Relaxed structures from a DFT study of an adlayer of CH3CH(CH2)CH3 on Al-terminated Al3Ti(110)

They can include metastable forms and reference structures, such as a clean host or a free molecule. Learned potentials proposed many of the starting structures, and made any amorphous part.

A slab (Al66C36H81Ti18), relaxed in rev-vdW-DF2 with the first 48 atoms held:
201
Lattice="10.842 0 0 -2.7105 12.9145 0 0 0 27.5" pbc="T T F"
Al 1.355 2.152 6
Al 4.066 2.152 6
Al 6.776 2.152 6
Al 9.487 2.152 6
Al -1.355 6.457 6
Al 1.355 6.457 6
Al 4.066 6.457 6
Al 6.776 6.457 6
Al -1.355 10.762 6
Al 1.355 10.762 6
Al 4.066 10.762 6
Al 6.776 10.762 6
Al 0 0 7.355
Ti 2.711 0 7.355
Al 5.421 0 7.355
Ti 8.132 0 7.355
Ti 0 4.305 7.355
Al 2.71 4.305 7.355
Ti 5.421 4.305 7.355
Al 8.132 4.305 7.355
Al 0 8.61 7.355
Ti 2.711 8.61 7.355
Al 5.421 8.61 7.355
Ti 8.131 8.61 7.355
Al 1.355 2.152 8.71
Al 4.066 2.152 8.71
Al 6.776 2.152 8.71
Al 9.487 2.152 8.71
Al -1.355 6.457 8.71
Al 1.355 6.457 8.71
Al 4.066 6.457 8.71
Al 6.776 6.457 8.71
Al -1.355 10.762 8.71
Al 1.355 10.762 8.71
Al 4.066 10.762 8.71
Al 6.776 10.762 8.71
Ti 0 0 10.066
Al 2.711 0 10.066
Ti 5.421 0 10.066
Al 8.132 0 10.066
Al 0 4.305 10.066
Ti 2.71 4.305 10.066
Al 5.421 4.305 10.066
Ti 8.132 4.305 10.066
Ti 0 8.61 10.066
Al 2.711 8.61 10.066
Ti 5.421 8.61 10.066
Al 8.131 8.61 10.066
Al 4.06 2.138 11.323
Al 4.046 6.451 11.331
Al -1.353 10.789 11.272
Al 6.829 10.779 11.349
Al 1.341 6.458 11.382
Al 1.334 2.139 11.502
Al 9.49 2.156 11.485
Al 9.471 6.488 11.52
Al 1.368 10.735 11.463
Al 4.105 10.743 11.451
Al 6.754 2.11 11.561
Al 6.758 6.491 11.556
Ti -0.065 4.333 12.73
Ti 5.351 4.273 12.709
Ti 2.749 8.62 12.732
Ti 8.185 8.702 12.722
Al 0.053 0.041 12.831
Ti 2.792 0.012 12.754
Al 2.668 4.196 12.763
Ti 5.505 12.88 12.778
Al 0.091 8.589 12.864
Al 5.407 8.629 12.851
Al 2.805 12.704 13.021
Al 8.05 4.403 13.071
Al -1.142 10.849 13.768
Al 4.215 2.142 13.877
Al 4.082 6.328 13.894
Al 6.817 10.686 13.928
Al 1.334 6.272 13.996
Al 9.644 2.004 14.32
Al 1.433 10.643 14.36
Al 4.168 10.547 14.525
Al 6.894 1.618 14.652
H 8.712 8.577 14.808
H 6.354 7.499 14.921
Al 2.325 0.596 15.236
Al 5.819 4.562 15.18
Al -0.834 4.774 15.189
C 8.104 9.452 15.168
H 7.878 12.277 15.39
H 2.11 3.897 15.533
C 2.656 6.59 15.643
H 0.339 8.163 15.551
H -1.948 10.066 15.656
H 2.477 7.66 15.819
H 3.75 6.485 15.874
H 7.671 6.83 15.889
C 6.796 7.496 15.931
H 5.47 0.368 16.168
C 10.111 1.834 16.332
C 7.198 8.909 16.312
H 6.273 9.498 16.351
C 1.005 10.698 16.369
C 5.988 1.291 16.503
H 0.337 2.066 16.494
H 0.885 5.832 16.546
C 4.5 10.943 16.537
H -0.007 11.127 16.515
H 3.988 11.914 16.512
C 7.86 12.283 16.491
H 8.687 0.296 16.632
H 5.168 2.017 16.576
C 2.287 4.252 16.561
H 6.066 7.074 16.628
C 0.117 8.386 16.608
H -0.894 8.789 16.636
H 5.563 11.218 16.553
C 1.97 5.724 16.716
H 9.562 2.662 16.809
H 3.336 4.056 16.816
H 7.471 11.324 16.847
H 1.696 11.449 16.79
H 9.145 6.303 16.942
H -1.95 12.366 16.865
C 9.708 0.501 16.994
H 3.153 2.048 17.03
H 4.028 8.263 16.951
C 9.394 5.239 17.097
H 2.102 9.002 17.063
C 2.731 1.04 17.167
H 1.654 3.655 17.231
C 5.825 4.455 17.181
H 8.416 4.747 17.198
H 0.115 7.452 17.17
C 1.086 9.402 17.176
H 3.613 0.396 17.276
H 5.143 3.599 17.299
H 6.807 3.993 17.333
C 7.853 8.973 17.702
H 7.264 0.195 17.804
H 8.572 8.162 17.847
C 6.537 1.002 17.922
C 4.321 8.739 17.892
H 8.384 9.921 17.87
C 4.126 10.246 17.864
H 8.021 2.598 18.039
H 4.961 6.278 17.984
H 3.062 10.442 18.022
C 2.27 6.219 18.131
H 5.365 8.479 18.091
H 0.86 1.158 18.205
H 0.395 5.086 18.192
H 3.332 6.417 18.238
H 7.452 6.466 18.331
C -0.659 5.14 18.445
C 5.531 5.417 18.359
H 1.737 7.146 18.357
C 9.69 0.38 18.547
C 1.905 1 18.474
H 7.107 8.876 18.501
H -0.942 11.727 18.535
H 2.287 12.467 18.53
C 7.243 2.131 18.651
H 10.159 2.987 18.711
H 3.732 8.311 18.714
C 0.824 9.597 18.68
H 8.707 0.081 18.905
C 5.459 0.486 18.878
H 2.004 5.481 18.898
H -0.755 7.315 18.899
H -0.244 9.782 18.871
H 7.67 12.512 18.883
H 4.671 1.236 18.998
H 6.536 2.901 18.97
C 6.774 5.978 19.032
H 5.935 10.698 19.018
H 9.953 1.295 19.082
H 2.08 3.108 19.084
H 3.837 4.2 19.056
H 1.382 10.45 19.089
C 4.843 10.764 19.123
C -0.695 12.571 19.191
C 9.94 3.891 19.282
H 1.106 8.709 19.266
C -0.811 6.342 19.398
H 4.585 11.794 19.378
C 2.211 2.102 19.5
C 4.7 4.738 19.458
H 7.328 5.167 19.525
H 7.72 1.747 19.563
H 0.327 12.411 19.561
H 8.911 3.832 19.659
H 6.495 6.71 19.809
H 5.885 0.297 19.878
H 3.227 2.033 19.912
H 5.313 4.014 20.016
H 9.084 6.305 19.951
H 4.556 10.139 19.987
H -0.002 6.315 20.147
H -1.37 12.532 20.061
H -0.231 3.903 20.156
H 4.331 5.48 20.185
H 1.512 2.01 20.348
